Relaxed structures: F-43m BN(110) on P-4m2 InGaAs2(100) [zincblende (110)]

8 cells of BN(110) on 3 of InGaAs2(100), with [001] along [011]; the film is strained by +0.6% and −1.0% in the plane and +0.1% along its normal. The learned potential PET-MAD placed the film on the substrate, for up to three pairs of terminations. DFT then relaxed up to 6 Å on each side of the interface, with the rest of the substrate held and the rest of the film rigid, and the same atoms of each slab alone.

The interface (As36B88Ga18In18N88), relaxed in r2SCAN+rVV10:
248
Lattice="4.1287 5.929 0 -8.2574 5.929 0 0 0 53.76" pbc="T T F"
As -0.004 1.472 7.446
As -4.133 7.401 7.446
As -0.004 7.401 7.446
Ga -2.068 2.571 8.214
Ga -6.197 8.5 8.214
Ga -2.068 8.5 8.214
In 0.001 0.029 9.68
In -4.128 5.958 9.68
In 0.001 5.958 9.68
As -2.065 4.346 9.875
As 2.063 4.346 9.875
As -2.065 10.274 9.875
As 0.002 1.565 11.851
Ga -2.063 2.944 11.917
As -4.127 7.494 11.851
As 0.002 7.494 11.851
Ga -6.191 8.873 11.917
Ga -2.063 8.873 11.917
In 0 0 13.952
As -2.064 4.327 13.952
As 2.064 4.327 13.952
In -4.129 5.929 13.952
In 0 5.929 13.952
As -2.064 10.256 13.952
As 0 1.602 16.017
Ga -2.064 2.965 16.017
Ga 2.064 2.965 16.017
As -4.129 7.531 16.017
As 0 7.531 16.017
Ga -2.064 8.893 16.017
In 0 0 18.081
As -2.064 4.327 18.081
As 2.064 4.327 18.081
In -4.129 5.929 18.081
In 0 5.929 18.081
As -2.064 10.256 18.081
As 0 1.602 20.145
Ga -2.064 2.965 20.145
Ga 2.064 2.965 20.145
As -4.129 7.531 20.145
As 0 7.531 20.145
Ga -2.064 8.893 20.145
In 0 0 22.21
As -2.064 4.327 22.21
As 2.064 4.327 22.21
In -4.129 5.929 22.21
In 0 5.929 22.21
As -2.064 10.256 22.21
As 0 1.602 24.274
Ga -2.064 2.965 24.274
Ga 2.064 2.965 24.274
As -4.129 7.531 24.274
As 0 7.531 24.274
Ga -2.064 8.893 24.274
In 0.003 0.011 26.338
As -2.064 4.314 26.339
As 2.06 4.335 26.303
In -4.132 5.922 26.331
In -0.008 5.943 26.346
As -2.072 10.237 26.345
As 0.007 1.646 28.413
Ga 2.078 3.026 28.387
As -4.142 7.533 28.416
As 0.002 7.55 28.438
Ga -2.075 8.905 28.443
Ga -2.068 3.011 28.452
In -4.132 11.503 30.04
In -4.15 5.532 30.058
In 0.001 5.55 30.087
As -2.071 4.129 30.643
As 2.078 4.104 30.573
As -2.096 10.033 30.621
N -0.356 0.99 33.592
N -2.421 2.465 33.612
N -4.476 3.961 33.606
N 1.709 3.959 33.631
N -0.35 5.442 33.592
N -6.546 5.451 33.606
N -2.422 6.919 33.589
N -4.486 8.404 33.598
B 0.293 4.154 33.817
B -1.777 5.632 33.794
B -3.838 7.123 33.815
B 2.353 7.114 33.811
B -5.901 8.601 33.816
B 0.294 8.604 33.816
B -1.775 10.081 33.78
B -3.835 11.566 33.819
B 0.191 1.789 34.818
N -0.34 3.249 34.844
B -1.873 3.268 34.817
N -2.399 4.73 34.838
B -3.937 4.753 34.819
B 2.255 4.755 34.83
B -6 6.234 34.823
N -4.465 6.215 34.845
B 0.188 6.235 34.821
N 1.724 6.214 34.845
N -6.532 7.693 34.844
B -1.873 7.716 34.81
N -0.34 7.694 34.841
B -3.934 9.199 34.813
N -2.399 9.178 34.833
N -4.467 10.658 34.846
N -2.391 6.973 36.149
N -0.327 1.04 36.152
N -2.392 2.524 36.154
N -4.454 4.006 36.154
B 0.193 4.008 36.164
N 1.74 4.005 36.159
N -6.523 5.49 36.154
B -1.875 5.493 36.158
N -0.328 5.486 36.152
B -3.938 6.974 36.162
B 2.254 6.974 36.163
B -6.001 8.455 36.163
N -4.453 8.453 36.152
B 0.19 8.456 36.161
B -1.873 9.94 36.157
B -3.939 11.419 36.163
B 0.186 1.779 37.423
B -1.878 3.261 37.423
N -0.328 3.261 37.423
B -3.942 4.744 37.423
N -2.392 4.743 37.423
B 2.251 4.744 37.423
B -6.007 6.226 37.423
N -4.457 6.226 37.423
B 0.186 6.226 37.423
N 1.736 6.225 37.423
N -6.521 7.708 37.423
B -1.878 7.708 37.423
N -0.328 7.708 37.423
B -3.942 9.19 37.423
N -2.392 9.19 37.423
N -4.457 10.672 37.423
N -0.328 1.038 38.701
N -2.392 2.52 38.701
N -4.457 4.002 38.701
B 0.186 4.002 38.701
N 1.736 4.002 38.701
N -6.521 5.484 38.701
B -1.878 5.485 38.701
N -0.328 5.484 38.701
B -3.942 6.967 38.701
N -2.392 6.967 38.701
B 2.251 6.967 38.701
B -6.007 8.449 38.701
N -4.457 8.449 38.701
B 0.186 8.449 38.701
B -1.878 9.931 38.701
B -3.942 11.414 38.701
B 0.186 1.779 39.979
B -1.878 3.261 39.979
N -0.328 3.261 39.979
B -3.942 4.744 39.979
N -2.392 4.743 39.979
B 2.251 4.744 39.979
B -6.007 6.226 39.979
N -4.457 6.226 39.979
B 0.186 6.226 39.979
N 1.736 6.225 39.979
N -6.521 7.708 39.979
B -1.878 7.708 39.979
N -0.328 7.708 39.979
B -3.942 9.19 39.979
N -2.392 9.19 39.979
N -4.457 10.672 39.979
N -0.328 1.038 41.257
N -2.392 2.52 41.257
N -4.457 4.002 41.257
B 0.186 4.002 41.257
N 1.736 4.002 41.257
N -6.521 5.484 41.257
B -1.878 5.485 41.257
N -0.328 5.484 41.257
B -3.942 6.967 41.257
N -2.392 6.967 41.257
B 2.251 6.967 41.257
B -6.007 8.449 41.257
N -4.457 8.449 41.257
B 0.186 8.449 41.257
B -1.878 9.931 41.257
B -3.942 11.414 41.257
B 0.186 1.779 42.535
B -1.878 3.261 42.535
N -0.328 3.261 42.535
B -3.942 4.744 42.535
N -2.392 4.743 42.535
B 2.251 4.744 42.535
B -6.007 6.226 42.535
N -4.457 6.226 42.535
B 0.186 6.226 42.535
N 1.736 6.225 42.535
N -6.521 7.708 42.535
B -1.878 7.708 42.535
N -0.328 7.708 42.535
B -3.942 9.19 42.535
N -2.392 9.19 42.535
N -4.457 10.672 42.535
N -0.327 1.038 43.804
N -2.391 2.521 43.804
N -4.455 4.003 43.804
B 0.189 4.005 43.787
N 1.738 4.003 43.804
N -6.52 5.485 43.804
B -1.876 5.488 43.787
N -0.327 5.485 43.804
B -3.94 6.97 43.787
N -2.391 6.968 43.804
B 2.253 6.97 43.787
N -4.455 8.45 43.804
B -6.004 8.452 43.787
B 0.189 8.452 43.787
B -1.876 9.934 43.787
B -3.94 11.417 43.787
B 0.19 1.782 45.128
N -0.338 3.243 45.109
B -1.874 3.264 45.128
B -3.939 4.746 45.128
N -2.402 4.726 45.109
B 2.254 4.746 45.128
B -6.003 6.229 45.128
N -4.467 6.208 45.109
B 0.19 6.229 45.128
N 1.726 6.208 45.109
N -6.531 7.69 45.109
B -1.874 7.711 45.128
N -0.338 7.69 45.109
B -3.939 9.193 45.128
N -2.402 9.172 45.109
N -4.467 10.655 45.109
B 0.297 4.156 46.132
B -1.768 5.638 46.132
B -3.832 7.121 46.132
B 2.361 7.121 46.132
B -5.896 8.603 46.132
B 0.297 8.603 46.132
B -1.768 10.085 46.132
B -3.832 11.568 46.132
N -0.354 0.988 46.353
N -2.418 2.471 46.353
N -4.483 3.953 46.353
N 1.71 3.953 46.353
N -6.547 5.435 46.353
N -0.354 5.435 46.353
N -2.418 6.917 46.353
N -4.483 8.4 46.353

The interface (As36B88Ga18In18N88), relaxed in r2SCAN+rVV10:
248
Lattice="4.1287 5.929 0 -8.2574 5.929 0 0 0 51.2" pbc="T T F"
As -2.07 4.101 6.582
As 2.058 4.101 6.582
As -2.07 10.031 6.582
In -4.135 5.509 7.221
In -0.006 5.509 7.221
In -4.135 11.438 7.221
As 0 1.605 8.829
Ga -2.063 2.978 8.783
Ga 2.066 2.978 8.783
As -4.128 7.534 8.829
As 0 7.534 8.829
Ga -2.063 8.907 8.783
As -2.064 4.307 10.898
As 2.065 4.307 10.898
In -4.128 5.923 10.921
In 0.001 5.923 10.921
As -2.064 10.236 10.898
In -4.128 11.852 10.921
As 0 1.602 12.97
Ga -2.064 2.965 12.97
Ga 2.064 2.965 12.97
As -4.129 7.531 12.97
As 0 7.531 12.97
Ga -2.064 8.893 12.97
In 0 0 15.035
As -2.064 4.327 15.035
As 2.064 4.327 15.035
In -4.129 5.929 15.035
In 0 5.929 15.035
As -2.064 10.256 15.035
As 0 1.602 17.099
Ga -2.064 2.965 17.099
Ga 2.064 2.965 17.099
As -4.129 7.531 17.099
As 0 7.531 17.099
Ga -2.064 8.893 17.099
In 0 0 19.163
As -2.064 4.327 19.163
As 2.064 4.327 19.163
In -4.129 5.929 19.163
In 0 5.929 19.163
As -2.064 10.256 19.163
As 0 1.602 21.228
Ga -2.064 2.965 21.228
Ga 2.064 2.965 21.228
As -4.129 7.531 21.228
As 0 7.531 21.228
Ga -2.064 8.893 21.228
In 0 0 23.292
As -2.064 4.327 23.292
As 2.064 4.327 23.292
In -4.129 5.929 23.292
In 0 5.929 23.292
As -2.064 10.256 23.292
Ga -2.07 2.956 25.324
Ga -6.199 8.878 25.325
Ga -2.065 8.866 25.32
As -0.009 1.581 25.37
As -4.138 7.496 25.4
As 0.004 7.494 25.405
As -2.07 10.285 27.346
As 2.06 4.333 27.38
As -2.063 4.381 27.354
In -0.01 0.023 27.493
In -4.138 5.966 27.573
In 0.011 5.965 27.576
Ga -2.055 2.582 28.985
Ga -6.201 8.467 29.032
Ga -2.078 8.52 29.019
As -0.026 1.422 29.725
As -4.123 7.395 29.818
As 0.005 7.459 29.772
N -1.721 3.067 32.828
N -3.788 4.541 32.822
N 2.402 4.542 32.827
N -5.86 6.024 32.834
N 0.335 6.017 32.842
N -1.731 7.507 32.834
N -3.786 9.001 32.84
N 0.34 1.582 32.856
B -2.372 4.351 33.041
B -4.435 5.831 33.022
B 1.751 5.825 33.041
B -6.502 7.308 33.049
B -0.308 7.31 33.022
B -2.37 8.793 33.047
B -4.436 10.282 33.045
B -0.305 2.864 33.055
B -2.276 2.262 34.046
B -4.338 3.746 34.044
B -0.212 0.781 34.057
B 1.856 3.744 34.052
N 0.321 3.769 34.082
B -6.399 5.229 34.053
N -1.744 5.249 34.077
B -0.207 5.229 34.056
N -3.81 6.731 34.07
B -2.274 6.71 34.05
N 2.382 6.731 34.074
N -5.869 8.214 34.075
B -4.336 8.192 34.051
N 0.32 8.213 34.064
N -1.744 9.697 34.075
N -3.806 11.181 34.08
N 0.31 1.527 35.388
N -1.754 3.009 35.38
B -0.207 3.005 35.397
N -3.817 4.491 35.38
B -2.272 4.488 35.394
N 2.376 4.493 35.381
N -5.88 5.976 35.385
B -4.335 5.97 35.391
N 0.313 5.975 35.386
B 1.858 5.972 35.395
B -6.4 7.453 35.396
N -1.751 7.458 35.383
B -0.204 7.453 35.39
N -3.817 8.941 35.383
B -2.27 8.935 35.396
B -4.335 10.419 35.395
B -0.2 0.788 36.653
B -2.264 2.271 36.653
B -4.329 3.753 36.653
N 0.314 3.753 36.653
B 1.864 3.753 36.653
B -6.393 5.235 36.653
N -1.75 5.235 36.653
B -0.2 5.235 36.653
N -3.814 6.718 36.653
B -2.264 6.717 36.653
N 2.379 6.718 36.653
N -5.879 8.2 36.653
B -4.329 8.2 36.653
N 0.314 8.2 36.653
N -1.75 9.682 36.653
N -3.814 11.164 36.653
N 0.314 1.53 37.931
N -1.75 3.012 37.931
B -0.2 3.012 37.931
N -3.814 4.494 37.931
B -2.264 4.494 37.931
N 2.379 4.494 37.931
N -5.879 5.977 37.931
B -4.329 5.976 37.931
N 0.314 5.976 37.931
B 1.864 5.976 37.931
B -6.393 7.458 37.931
N -1.75 7.459 37.931
B -0.2 7.458 37.931
N -3.814 8.941 37.931
B -2.264 8.941 37.931
B -4.329 10.423 37.931
B -0.2 0.788 39.209
B -2.264 2.271 39.209
B -4.329 3.753 39.209
N 0.314 3.753 39.209
B 1.864 3.753 39.209
B -6.393 5.235 39.209
N -1.75 5.235 39.209
B -0.2 5.235 39.209
N -3.814 6.718 39.209
B -2.264 6.717 39.209
N 2.379 6.718 39.209
N -5.879 8.2 39.209
B -4.329 8.2 39.209
N 0.314 8.2 39.209
N -1.75 9.682 39.209
N -3.814 11.164 39.209
N 0.314 1.53 40.487
N -1.75 3.012 40.487
B -0.2 3.012 40.487
N -3.814 4.494 40.487
B -2.264 4.494 40.487
N 2.379 4.494 40.487
N -5.879 5.977 40.487
B -4.329 5.976 40.487
N 0.314 5.976 40.487
B 1.864 5.976 40.487
B -6.393 7.458 40.487
N -1.75 7.459 40.487
B -0.2 7.458 40.487
N -3.814 8.941 40.487
B -2.264 8.941 40.487
B -4.329 10.423 40.487
B -0.2 0.788 41.765
B -2.264 2.271 41.765
B -4.329 3.753 41.765
N 0.314 3.753 41.765
B 1.864 3.753 41.765
B -6.393 5.235 41.765
N -1.75 5.235 41.765
B -0.2 5.235 41.765
N -3.814 6.718 41.765
B -2.264 6.717 41.765
N 2.379 6.718 41.765
N -5.879 8.2 41.765
B -4.329 8.2 41.765
N 0.314 8.2 41.765
N -1.75 9.682 41.765
N -3.814 11.164 41.765
N 0.313 1.529 43.034
N -1.752 3.011 43.034
B -0.202 3.009 43.017
N -3.816 4.493 43.034
B -2.267 4.491 43.017
N 2.377 4.493 43.034
N -5.88 5.976 43.034
B -4.331 5.973 43.017
N 0.313 5.976 43.034
B 1.862 5.973 43.017
B -6.395 7.455 43.017
N -1.752 7.458 43.034
B -0.202 7.455 43.017
N -3.816 8.94 43.034
B -2.267 8.938 43.017
B -4.331 10.42 43.017
N 0.324 3.771 44.339
N -1.74 5.253 44.339
N -3.805 6.735 44.339
N 2.388 6.735 44.339
N -5.869 8.217 44.339
N 0.324 8.217 44.339
N -1.74 9.7 44.339
N -3.805 11.182 44.339
B -0.204 0.785 44.358
B -2.268 2.268 44.358
B -4.333 3.75 44.358
B 1.86 3.75 44.358
B -6.397 5.232 44.358
B -0.204 5.232 44.358
B -2.268 6.715 44.358
B -4.333 8.197 44.358
B -0.311 2.858 45.362
B -2.375 4.34 45.362
B -4.439 5.822 45.362
B 1.754 5.822 45.362
B -6.503 7.305 45.362
B -0.311 7.305 45.362
B -2.375 8.787 45.362
B -4.439 10.269 45.362
N 0.34 1.579 45.583
N -1.724 3.061 45.583
N -3.788 4.543 45.583
N 2.405 4.543 45.583
N -5.853 6.026 45.583
N 0.34 6.026 45.583
N -1.724 7.508 45.583
N -3.788 8.99 45.583
